Relaxed surfaces of ReB2Ir2 (I4/mmm)

Miller indices refer to the conventional cell with roughly a = 2.8 Å, c = 14.4 Å. A slab's termination, or an adsorbate's site, needn't be the most stable one. Unless it was free, the lattice is the bulk crystal's, which may come from another functional.

A (103) slab (6 B, 6 Ir and 3 Re atoms), relaxed in RPBE:
15
Lattice="2.803 0 0 -1.4015 8.4889 0 0 0 20.6076" pbc="T T F"
B 1.401 3.372 7.309
Ir 1.401 1.199 7.637
Ir -0.001 4.86 8.011
Re 1.402 7.232 8.099
B 0 2.647 8.199
B 1.402 1.735 9.663
Ir 0 3.285 10.341
Re 1.402 5.712 10.304
Ir 0 8.139 10.267
B 0 1.201 10.944
B 1.402 0.289 12.409
Re 1.401 4.193 12.508
Ir 0.001 6.564 12.597
Ir 0 1.737 12.97
B 1.402 8.052 13.299

A (103) slab with N added as an adsorbate (12 B, 12 Ir, 1 N and 6 Re atoms), relaxed in RPBE with the first 16 atoms held:
31
Lattice="5.606 0 0 -1.4015 8.4889 0 0 0 20.6076" pbc="T T F"
B 1.401 3.372 6.059
B 4.204 3.372 6.059
Ir 1.401 1.199 6.387
Ir 4.204 1.199 6.387
Ir -0.001 4.86 6.761
Ir 2.802 4.86 6.761
Re 1.402 7.232 6.849
Re 4.205 7.232 6.849
B 0 2.647 6.949
B 2.803 2.647 6.949
B 1.402 1.735 8.413
B 4.205 1.735 8.413
Ir 0 8.139 9.017
Ir 2.803 8.139 9.017
Re 1.402 5.712 9.054
Re 4.205 5.712 9.054
Ir -0.004 3.276 9.09
Ir 2.804 3.283 9.117
B -0.002 1.212 9.743
B 2.805 1.198 9.709
B 1.39 0.311 11.114
B 4.211 0.28 11.139
Re 1.481 4.213 11.333
Re 4.125 4.221 11.331
Ir 0.002 6.635 11.299
Ir 2.798 6.561 11.323
Ir -0.005 1.657 11.832
Ir 2.803 1.689 11.751
B 4.211 8.043 12.07
B 1.391 8.062 12.059
N -0.002 3.617 12.461

A (103) slab with O added as an adsorbate (12 B, 12 Ir, 1 O and 6 Re atoms), relaxed in RPBE with the first 16 atoms held:
31
Lattice="5.606 0 0 -1.4015 8.4889 0 0 0 20.6076" pbc="T T F"
B 1.401 3.372 6.059
B 4.204 3.372 6.059
Ir 1.401 1.199 6.387
Ir 4.204 1.199 6.387
Ir -0.001 4.86 6.761
Ir 2.802 4.86 6.761
Re 1.402 7.232 6.849
Re 4.205 7.232 6.849
B 0 2.647 6.949
B 2.803 2.647 6.949
B 1.402 1.735 8.413
B 4.205 1.735 8.413
Ir 0 8.139 9.017
Ir 2.803 8.139 9.017
Re 1.402 5.712 9.054
Re 4.205 5.712 9.054
Ir 0.001 3.282 9.13
Ir 2.8 3.27 9.098
B 0.004 1.193 9.703
B 2.799 1.204 9.739
B 1.403 0.257 11.143
B 4.195 0.3 11.106
Re 1.289 4.225 11.326
Re 4.317 4.213 11.324
Ir -0.003 6.538 11.318
Ir 2.803 6.626 11.305
Ir 2.795 1.627 11.836
Ir 0.001 1.675 11.751
B 1.412 8.038 12.083
B 4.19 8.048 12.068
O 2.801 3.599 12.542

A (103) slab with O added as an adsorbate (12 B, 12 Ir, 1 O and 6 Re atoms), relaxed in RPBE with the first 16 atoms held:
31
Lattice="5.606 0 0 -1.4015 8.4889 0 0 0 20.6076" pbc="T T F"
B 1.401 3.372 6.059
B 4.204 3.372 6.059
Ir 1.401 1.199 6.387
Ir 4.204 1.199 6.387
Ir -0.001 4.86 6.761
Ir 2.802 4.86 6.761
Re 1.402 7.232 6.849
Re 4.205 7.232 6.849
B 0 2.647 6.949
B 2.803 2.647 6.949
B 1.402 1.735 8.413
B 4.205 1.735 8.413
Ir 0 8.139 9.017
Ir 2.803 8.139 9.017
Re 1.402 5.712 9.054
Re 4.205 5.712 9.054
Ir 0.008 3.253 9.141
Ir 2.794 3.263 9.136
B -0.025 1.163 9.704
B 2.832 1.164 9.694
B 1.397 0.382 11.013
Ir 0.006 6.522 11.201
Re 1.463 4.284 11.276
Re 4.138 4.324 11.257
Ir 2.802 6.615 11.346
Ir -0.03 1.829 11.645
Ir 2.863 1.786 11.647
B 4.213 0.204 12.245
B -1.055 8.233 12.467
B 1.048 8.202 12.46
O -0.006 8.05 13.457
